Relaxed structures: P43212 SiO2(101) on Pnma CaH2(011)

1 cell of SiO2(101) on 2 of CaH2(011), with [010] along [01-1]; the film is strained by +3.1% and +1.6% in the plane and −1.7% along its normal. The learned potential PET-MAD placed the film on the substrate, for up to three pairs of terminations. DFT then relaxed up to 6 Å on each side of the interface, with the rest of the substrate held and the rest of the film rigid, and the same atoms of each slab alone.

The interface (48 Ca, 96 H, 96 O and 48 Si atoms), relaxed in r2SCAN+rVV10:
288
Lattice="0 7.6349 0 -11.7693 0 0 0 0 53.76" pbc="T T F"
H -6.356 2.23 6.656
H -0.471 2.23 6.656
H -8.368 6.04 6.66
H -2.484 6.04 6.66
H -9.752 0.599 7.137
H -3.867 0.599 7.137
H -10.843 4.416 7.135
H -4.958 4.416 7.135
Ca -7.497 0.44 7.388
Ca -1.612 0.44 7.388
Ca -7.216 4.259 7.388
Ca -1.331 4.259 7.388
Ca -10.411 2.46 8.152
Ca -4.527 2.46 8.152
Ca -10.184 6.278 8.152
Ca -4.3 6.278 8.152
H -8.183 2.398 8.28
H -2.298 2.398 8.28
H -6.527 6.22 8.28
H -0.642 6.22 8.28
H -11.768 0.917 9.201
H -5.883 0.917 9.201
H -8.829 4.734 9.194
H -2.945 4.734 9.194
H -6.082 3.834 9.548
H -0.198 3.834 9.548
H -8.63 0.016 9.554
H -2.745 0.016 9.554
H -9.722 2.345 10.322
H -3.838 2.345 10.322
H -10.872 6.162 10.321
H -4.988 6.162 10.321
Ca -7.473 2.132 10.453
Ca -1.589 2.132 10.453
Ca -7.239 5.95 10.454
Ca -1.354 5.95 10.454
Ca -10.378 0.461 11.306
Ca -4.493 0.461 11.306
Ca -10.218 4.279 11.307
Ca -4.334 4.279 11.307
H -6.742 0.241 11.476
H -0.858 0.241 11.476
H -7.968 4.057 11.475
H -2.083 4.057 11.475
H -11.611 2.591 12.219
H -5.726 2.591 12.219
H -8.985 6.408 12.219
H -3.101 6.408 12.219
H -8.668 1.701 12.685
H -2.784 1.701 12.685
H -6.043 5.518 12.685
H -0.158 5.518 12.685
H -10.924 0.217 13.463
H -5.04 0.217 13.463
H -9.672 4.034 13.463
H -3.787 4.034 13.463
Ca -7.417 3.793 13.589
Ca -1.533 3.793 13.589
Ca -7.294 7.61 13.589
Ca -1.41 7.61 13.589
Ca -10.36 2.143 14.454
Ca -4.475 2.143 14.454
Ca -10.237 5.96 14.454
Ca -4.352 5.96 14.454
H -6.73 1.901 14.58
H -0.845 1.901 14.58
H -7.982 5.719 14.58
H -2.097 5.719 14.58
H -8.985 0.417 15.358
H -3.101 0.417 15.358
H -11.611 4.235 15.358
H -5.726 4.235 15.358
H -8.668 3.345 15.824
H -2.784 3.345 15.824
H -6.043 7.162 15.824
H -0.158 7.162 15.824
H -10.924 1.861 16.601
H -5.04 1.861 16.601
H -9.672 5.678 16.601
H -3.787 5.678 16.601
Ca -7.294 1.619 16.728
Ca -1.41 1.619 16.728
Ca -7.417 5.437 16.728
Ca -1.533 5.437 16.728
Ca -10.36 3.787 17.592
Ca -4.475 3.787 17.592
Ca -10.237 7.604 17.592
Ca -4.352 7.604 17.592
H -6.73 3.545 17.718
H -0.845 3.545 17.718
H -7.982 7.363 17.718
H -2.097 7.363 17.718
H -8.985 2.061 18.496
H -3.101 2.061 18.496
H -11.611 5.879 18.496
H -5.726 5.879 18.496
H -6.043 1.171 18.962
H -0.158 1.171 18.962
H -8.668 4.989 18.962
H -2.784 4.989 18.962
H -10.952 3.504 19.721
H -9.678 7.338 19.689
Ca -7.245 3.277 19.845
H -4.965 3.511 19.788
Ca -1.554 7.072 19.834
H -3.85 7.299 19.782
Ca -1.423 3.288 19.852
Ca -7.422 7.086 19.85
Ca -10.183 1.636 20.68
Ca -10.367 5.423 20.68
H -2.12 1.392 20.778
Ca -4.358 1.584 20.841
H -6.687 5.206 20.848
H -7.924 1.387 20.853
H -0.83 5.198 20.874
Ca -4.473 5.411 20.917
H -8.938 3.698 21.459
H -11.583 7.526 21.555
H -3.058 3.666 21.78
H -8.778 6.603 21.815
H -5.762 7.49 21.789
H -2.693 6.715 21.985
H -5.962 2.872 22.082
H -0.18 2.886 22.111
Ca -1.472 1.118 22.807
H -9.655 1.366 22.813
Ca -7.536 5.015 22.854
Ca -7.371 1.244 23.028
Ca -1.353 5.074 23.023
H -10.68 5.073 23.08
H -3.616 1.328 23.16
H -5.397 5.169 23.285
Ca -10.206 7.141 23.819
H -0.741 7.03 23.917
H -8.073 3.174 23.961
Ca -10.235 3.033 24.133
H -3.182 5.16 24.134
H -7.932 6.898 24.07
H -2.179 2.986 24.199
Ca -4.397 3.272 24.153
Ca -4.466 7.05 24.244
H -0.421 2.117 24.432
H -5.689 1.412 24.468
H -7.174 4.928 25.212
O -10.256 1.122 25.392
Si -1.37 2.766 25.531
O -0.386 4.158 25.577
O -9.673 4.818 25.875
O -2.809 3.157 26.319
O -4.276 6.732 26.325
Si -8.076 4.849 26.364
O -11.501 6.667 26.366
O -0.882 1.532 26.536
Si -11.188 5.101 26.523
Si -11.243 0.671 26.555
O -7.794 3.46 27.124
O -7.852 6.166 27.241
O -5.205 2.987 27.286
O -6.954 0.997 27.571
Si -3.663 3.373 27.702
Si -6.668 2.553 27.868
Si -4.124 6.433 27.861
O -10.6 0.878 28.023
O -11.281 4.567 28.017
O -3.61 4.902 28.182
Si -7.05 7.163 28.249
O -5.587 6.603 28.62
O -3.046 7.397 28.629
O -3.125 2.406 28.87
O -6.812 2.852 29.438
Si -2.542 1.021 29.49
Si -11.11 1.274 29.507
O -0.934 1.101 29.579
Si -11.023 4.357 29.607
O -7.982 7.244 29.558
O -10.669 2.8 29.853
O -9.801 5.324 30.044
O -0.618 4.74 30.37
O -10.373 0.251 30.52
Si -9.196 6.771 30.495
O -3.038 0.893 31.024
Si -6.42 2.894 30.998
O -5.487 4.203 31.199
O -5.617 1.528 31.35
O -2.932 4.788 31.632
Si -1.331 4.728 31.825
O -4.789 6.688 31.761
Si -4.383 0.616 31.868
O -7.774 3.003 31.873
Si -4.463 5.126 32.036
O -8.57 6.648 31.964
O -0.921 3.37 32.599
O -0.83 6.045 32.619
O -10.143 2.765 33.054
O -0.248 0.902 33.238
Si -8.588 3.179 33.258
O -4.043 1.027 33.384
Si -11.683 2.464 33.475
Si -8.829 6.283 33.511
O -4.7 4.793 33.591
Si -0.154 6.997 33.73
O -8.509 4.716 33.756
O -10.364 6.601 33.941
O -7.897 2.225 34.36
O -7.8 7.176 34.375
Si -4.281 1.319 34.949
O -0.185 2.851 35.016
Si -4.367 4.431 35.118
O -0.971 6.807 35.111
Si -7.409 0.906 35.154
O -3.959 2.871 35.261
O -5.808 0.964 35.352
O -3.141 5.355 35.621
O -3.261 0.38 35.773
O -5.717 4.73 35.947
Si -2.329 6.711 35.981
O -8.14 0.893 36.587
Si -11.521 2.894 36.561
O -10.588 4.203 36.763
O -10.719 1.528 36.914
O -8.033 4.788 37.196
O -9.89 6.688 37.324
Si -9.484 0.616 37.432
O -1.106 3.003 37.436
Si -6.432 4.728 37.389
O -1.902 6.648 37.528
Si -9.564 5.126 37.6
O -6.023 3.37 38.163
O -5.932 6.045 38.183
O -3.475 2.765 38.618
O -5.349 0.902 38.802
Si -1.92 3.179 38.821
O -9.144 1.027 38.947
Si -5.015 2.464 39.039
Si -2.161 6.283 39.075
O -9.801 4.793 39.155
O -1.841 4.716 39.319
Si -5.255 6.997 39.294
O -3.696 6.601 39.504
O -1.23 2.225 39.924
O -1.132 7.176 39.939
Si -9.383 1.319 40.512
O -5.286 2.851 40.579
Si -0.741 0.906 40.717
Si -9.469 4.431 40.682
O -6.072 6.807 40.675
O -9.06 2.871 40.825
O -10.91 0.964 40.915
O -8.242 5.355 41.184
O -8.363 0.38 41.337
O -10.818 4.73 41.511
Si -7.43 6.711 41.545
O -3.698 4.305 42
Si -4.733 3.068 42.075
O -1.475 0.954 42.158
O -4.002 1.73 42.725
O -1.304 5.051 42.801
O -3.294 6.802 42.853
Si -2.786 0.687 43.028
O -6.011 3.401 42.996
Si -11.473 4.878 42.975
Si -2.881 5.229 43.052
O -7.001 6.717 43.107
O -10.911 6.267 43.6
O -8.546 3.085 43.72
O -11.126 3.614 43.884
O -10.282 1.158 43.954
Si -7.081 3.454 44.196
O -3.36 4.74 44.502
O -2.312 0.879 44.606
Si -9.949 2.678 44.568
Si -7.338 6.397 44.644
Si -10.277 7.343 44.599
O -7.017 4.867 44.968
O -8.807 6.859 45.086
O -6.5 2.344 45.296
O -6.248 7.29 45.529
Si -5.68 1.093 45.685
O -11.26 7.348 45.944
Si -2.67 1.591 46.044
O -9.782 2.733 46.102
Si -2.98 4.676 46.102
O -1.531 5.622 46.099
O -2.358 3.118 46.229
O -4.264 1.254 46.322
Si -0.992 7.068 46.273
O -1.794 0.59 47.016
O -4.019 5.139 47.118

The strained slab of P43212 SiO2(101) alone (96 O and 48 Si atoms), relaxed in r2SCAN+rVV10:
144
Lattice="0 7.6349 0 -11.7693 0 0 0 0 35.84" pbc="T T F"
O -0.201 4.573 7.136
O -9.705 1.483 7.202
O -9.498 5.228 7.92
Si -11.09 5.585 8.044
O -11.429 7.109 8
Si -10.774 1.037 8.19
Si -0.828 3.565 8.247
O -4.333 6.467 8.185
O -0.35 2.073 8.34
O -2.368 3.784 8.498
Si -8.041 5.037 8.452
O -7.451 3.611 8.589
O -7.273 6.281 8.921
O -6.748 1.17 9.178
O -4.917 3.163 9.176
Si -6.412 2.696 9.509
O -11.572 4.676 9.465
Si -3.481 3.727 9.708
Si -3.977 6.606 9.67
O -10.37 0.909 9.786
Si -6.739 7.418 9.996
O -2.769 0.01 10.151
O -3.571 5.157 10.41
O -5.306 7.095 10.603
O -2.895 2.644 10.747
O -6.854 2.961 11.038
Si -11.072 4.555 11.11
Si -2.379 1.172 11.175
Si -10.953 1.454 11.169
O -7.876 7.361 11.154
O -10.559 3.048 11.307
O -0.766 1.275 11.362
O -9.898 5.652 11.365
O -0.624 4.816 11.961
Si -9.13 6.964 12.076
O -10.171 0.555 12.275
O -3.038 0.908 12.621
Si -6.42 2.908 12.595
O -5.487 4.217 12.796
O -5.617 1.543 12.947
O -2.932 4.803 13.23
Si -1.331 4.743 13.422
O -4.789 6.702 13.358
Si -4.383 0.631 13.465
O -7.774 3.018 13.47
Si -4.463 5.141 13.633
O -8.57 6.663 13.562
O -0.921 3.385 14.196
O -0.83 6.06 14.216
O -10.143 2.78 14.652
O -0.248 0.917 14.835
Si -8.588 3.194 14.855
O -4.043 1.041 14.981
Si -11.683 2.479 15.072
Si -8.829 6.298 15.108
O -4.7 4.808 15.188
Si -0.154 7.012 15.327
O -8.509 4.731 15.353
O -10.364 6.616 15.538
O -7.897 2.24 15.957
O -7.8 7.191 15.973
Si -4.282 1.334 16.546
O -0.185 2.866 16.613
Si -4.368 4.446 16.716
O -0.971 6.822 16.709
Si -7.409 0.921 16.751
O -5.808 0.979 16.949
O -3.959 2.886 16.859
O -3.141 5.37 17.218
O -3.261 0.395 17.37
O -5.717 4.744 17.544
Si -2.329 6.726 17.579
O -8.14 0.908 18.185
Si -11.522 2.908 18.159
O -10.588 4.217 18.36
O -10.719 1.543 18.511
O -8.033 4.803 18.793
O -9.89 6.702 18.922
Si -9.484 0.631 19.029
O -1.106 3.018 19.034
Si -6.432 4.743 18.986
O -1.902 6.663 19.125
Si -9.565 5.141 19.197
O -6.023 3.385 19.76
O -5.932 6.06 19.78
O -3.476 2.78 20.215
O -5.349 0.917 20.399
Si -1.921 3.194 20.418
O -9.144 1.041 20.545
Si -5.015 2.479 20.636
Si -2.161 6.298 20.672
O -9.801 4.808 20.752
O -1.841 4.731 20.917
Si -5.255 7.012 20.891
O -3.696 6.616 21.101
O -1.23 2.24 21.521
O -1.133 7.191 21.536
Si -9.383 1.334 22.11
O -5.286 2.866 22.176
Si -0.741 0.921 22.315
Si -9.469 4.446 22.279
O -6.073 6.822 22.272
O -9.06 2.886 22.422
O -10.91 0.979 22.512
O -8.242 5.37 22.782
O -8.363 0.395 22.934
O -10.818 4.744 23.108
Si -7.43 6.726 23.142
O -3.698 4.32 23.597
Si -4.734 3.083 23.672
O -1.476 0.969 23.756
O -4.003 1.745 24.322
O -1.304 5.065 24.398
O -3.294 6.817 24.45
Si -2.786 0.702 24.625
O -6.012 3.416 24.593
Si -11.473 4.893 24.572
Si -2.881 5.244 24.649
O -7.001 6.732 24.704
O -10.911 6.282 25.197
O -8.546 3.1 25.318
O -11.126 3.629 25.482
O -10.282 1.173 25.551
Si -7.081 3.469 25.793
O -3.36 4.755 26.099
O -2.313 0.894 26.203
Si -9.949 2.692 26.165
Si -7.338 6.412 26.241
Si -10.277 7.358 26.196
O -7.017 4.882 26.565
O -8.807 6.873 26.683
O -6.5 2.359 26.893
O -6.249 7.304 27.126
Si -5.68 1.108 27.282
O -11.26 7.363 27.541
Si -2.67 1.605 27.641
O -9.782 2.748 27.7
Si -2.98 4.691 27.7
O -1.531 5.637 27.696
O -2.359 3.133 27.826
O -4.264 1.269 27.919
Si -0.992 7.083 27.87
O -1.794 0.605 28.613
O -4.019 5.154 28.715
